Relaxed structures: GaSb/Hg0.3125Mg0.6875Se on GaSb(110)

Each layer is strained to the substrate's lattice, and an alloy is one quasirandom cell.

A superlattice of the two layers (Ga32Hg10Mg22Sb32Se32), relaxed in r2SCAN:
128
Lattice="8.6394 0 0 0 12.218 0 0 0 33.9707" pbc="T T T"
Sb 6.476 4.671 1.014
Sb 2.156 10.802 1.014
Sb 6.484 10.784 1.023
Ga 4.327 0.08 1.085
Ga 8.633 0.088 1.116
Ga 8.577 6.247 1.111
Ga 4.381 6.252 1.125
Sb 2.163 4.822 1.209
Sb 4.332 1.717 3.183
Sb 8.627 1.723 3.207
Ga 6.478 3.276 3.244
Sb 4.328 7.864 3.226
Sb 8.635 7.856 3.218
Ga 2.16 9.394 3.227
Ga 2.161 3.224 3.304
Ga 6.483 9.401 3.252
Ga 0.002 0.2 5.373
Ga 4.319 0.2 5.358
Sb 2.162 4.777 5.437
Sb 6.479 4.78 5.412
Ga 0 6.304 5.37
Ga 4.32 6.307 5.373
Sb 2.16 10.887 5.407
Sb 6.481 10.896 5.424
Sb 0.002 1.731 7.533
Sb 4.32 1.727 7.527
Sb 0.002 7.832 7.538
Sb 4.32 7.833 7.541
Ga 2.163 3.254 7.594
Ga 6.479 3.254 7.572
Ga 2.161 9.361 7.569
Ga 6.481 9.359 7.576
Ga 0 0.196 9.679
Ga 4.322 0.196 9.679
Sb 2.162 4.783 9.75
Sb 6.48 4.78 9.735
Ga 0 6.31 9.704
Ga 4.322 6.31 9.704
Sb 2.16 10.89 9.73
Sb 6.481 10.887 9.738
Sb 0.001 1.723 11.834
Sb 4.322 1.72 11.84
Ga 2.162 3.247 11.91
Ga 6.48 3.251 11.903
Sb 0.001 7.843 11.86
Sb 4.322 7.844 11.858
Ga 2.162 9.369 11.901
Ga 6.482 9.37 11.912
Ga 0.001 0.177 13.966
Ga 4.322 0.175 13.976
Sb 2.162 4.818 14.049
Sb 6.48 4.82 14.045
Ga 0.002 6.357 14.039
Ga 4.32 6.357 14.035
Sb 2.16 10.872 14.089
Sb 6.482 10.871 14.102
Sb 0.002 1.739 16.086
Sb 4.322 1.734 16.103
Ga 2.163 3.239 16.173
Ga 6.48 3.237 16.167
Ga 2.162 9.246 16.2
Ga 6.483 9.243 16.214
Sb 0.005 7.733 16.27
Sb 4.32 7.736 16.263
Hg 8.625 12.201 18.136
Hg 4.343 0.001 18.176
Se 6.481 10.511 18.343
Se 2.164 10.556 18.297
Se 2.162 4.443 18.357
Se 6.48 4.431 18.355
Mg 4.325 5.909 18.391
Mg 8.637 5.912 18.408
Se 8.635 1.461 20.447
Mg 2.171 2.825 20.442
Hg 2.176 8.879 20.382
Mg 6.482 8.937 20.392
Se 4.32 1.418 20.539
Mg 6.465 2.836 20.46
Se 4.418 7.383 20.47
Se 8.559 7.402 20.482
Se 2.163 4.515 22.391
Se 6.48 4.427 22.503
Se 6.39 10.434 22.48
Mg 4.319 11.997 22.504
Hg 8.61 11.958 22.495
Mg 4.344 5.893 22.558
Mg 8.618 5.891 22.558
Se 2.216 10.486 22.551
Se 4.388 1.367 24.533
Hg 2.174 2.899 24.548
Mg 6.473 8.9 24.549
Se 8.58 1.419 24.595
Mg 6.467 2.898 24.575
Se 4.319 7.435 24.615
Se 8.63 7.44 24.613
Mg 2.155 8.878 24.556
Se 2.162 10.447 26.598
Se 6.483 10.39 26.646
Se 6.473 4.413 26.653
Se 2.162 4.479 26.73
Mg 4.335 5.888 26.677
Mg 8.62 5.887 26.679
Hg 4.34 12.014 26.701
Hg 8.63 12.004 26.712
Mg 2.167 2.864 28.74
Mg 6.463 2.878 28.722
Hg 2.173 8.836 28.723
Mg 6.482 8.919 28.732
Se 4.319 1.42 28.846
Se 8.63 1.463 28.799
Se 4.422 7.362 28.785
Se 8.551 7.375 28.787
Se 2.163 4.474 30.737
Se 6.478 4.402 30.807
Se 2.212 10.499 30.84
Se 6.386 10.469 30.77
Mg 4.306 12.009 30.839
Mg 4.326 5.85 30.863
Mg 8.633 5.845 30.857
Hg 8.615 11.981 30.896
Mg 6.461 2.841 32.841
Mg 6.472 8.974 32.849
Se 4.344 1.36 32.909
Se 4.32 7.49 32.912
Se 8.629 7.496 32.898
Mg 2.155 8.952 32.875
Se 8.627 1.437 33.001
Hg 2.2 3.097 33.112
